Relaxed structures: P63/mmc TlInS2(0001) on Fm-3m CaF2(111)

2 cells of TlInS2(0001) on 2 of CaF2(111), with [2-1-10] along [10-1]; the film is strained by −0.1% and −0.1% in the plane and +0.1% along its normal. The learned potential PET-MAD placed the film on the substrate, for up to three pairs of terminations. DFT then relaxed up to 6 Å on each side of the interface, with the rest of the substrate held and the rest of the film rigid, and the same atoms of each slab alone.

The interface (12 Ca, 24 F, 6 In, 12 S and 6 Tl atoms), relaxed in r2SCAN+rVV10:
60
Lattice="3.8374 0 0 0 6.6465 0 0 0 56" pbc="T T F"
F 0.004 0.002 7.345
F 1.923 3.325 7.345
Ca 1.921 1.106 8.154
Ca 0.002 4.429 8.154
F 0.004 2.216 8.944
F 1.923 5.539 8.944
F 1.919 1.107 10.487
F 0 4.431 10.487
Ca 3.834 2.215 11.271
Ca 1.915 5.538 11.271
F 1.919 3.322 12.059
F 0 6.645 12.059
F 0 2.216 13.63
F 1.919 5.539 13.63
Ca 0 0 14.414
Ca 1.919 3.323 14.414
F 1.919 1.108 15.197
F 0 4.431 15.197
F 0 0 16.764
F 1.919 3.323 16.764
Ca 1.919 1.108 17.547
Ca 0 4.431 17.547
F 0 2.216 18.33
F 1.919 5.539 18.33
F 1.919 1.107 19.894
F 0 4.43 19.895
Ca 3.837 2.213 20.676
Ca 1.918 5.539 20.676
F 0 0 21.465
F 1.918 3.321 21.461
F 3.837 2.213 23.01
F 1.918 5.538 23.005
Ca 1.918 3.326 23.787
Ca 3.837 6.64 23.803
F 1.918 1.1 24.592
F 0 4.435 24.578
Tl 3.83 2.303 27.072
S 1.91 1.165 28.95
S 3.827 4.472 28.987
In 3.829 0.032 30.428
In 1.908 3.39 30.407
S 3.827 2.248 31.857
S 1.91 5.605 31.863
Tl 1.908 1.164 34.132
Tl 3.827 4.487 34.132
S 3.827 2.272 36.408
S 1.908 5.595 36.408
In 3.827 0.056 37.854
In 1.908 3.38 37.854
S 1.908 1.164 39.3
S 3.827 4.487 39.3
Tl 3.827 2.272 41.576
Tl 1.908 5.595 41.576
S 3.826 4.467 43.847
S 1.906 1.185 43.854
In 3.829 0.032 45.296
In 1.909 3.398 45.292
S 1.909 5.606 46.717
S 3.826 2.247 46.753
Tl 1.911 1.123 48.695

The strained slab of P63/mmc TlInS2(0001) alone (6 In, 12 S and 6 Tl atoms), relaxed in r2SCAN+rVV10:
24
Lattice="3.8374 0 0 0 6.6465 0 0 0 35.84" pbc="T T F"
Tl 3.827 2.308 7.124
S 1.908 1.165 9.005
S 3.826 4.463 9.049
In 3.827 0.025 10.486
In 1.908 3.386 10.47
S 3.826 2.238 11.916
S 1.908 5.601 11.923
Tl 1.907 1.154 14.196
Tl 3.826 4.477 14.196
S 3.826 2.262 16.472
S 1.907 5.585 16.472
In 3.826 0.046 17.918
In 1.907 3.369 17.918
S 1.907 1.154 19.363
S 3.826 4.477 19.363
Tl 3.826 2.262 21.64
Tl 1.907 5.585 21.64
S 1.905 1.175 23.917
S 3.825 4.456 23.911
In 3.828 0.021 25.359
In 1.908 3.388 25.355
S 3.825 2.237 26.817
S 1.908 5.595 26.78
Tl 1.91 1.113 28.758
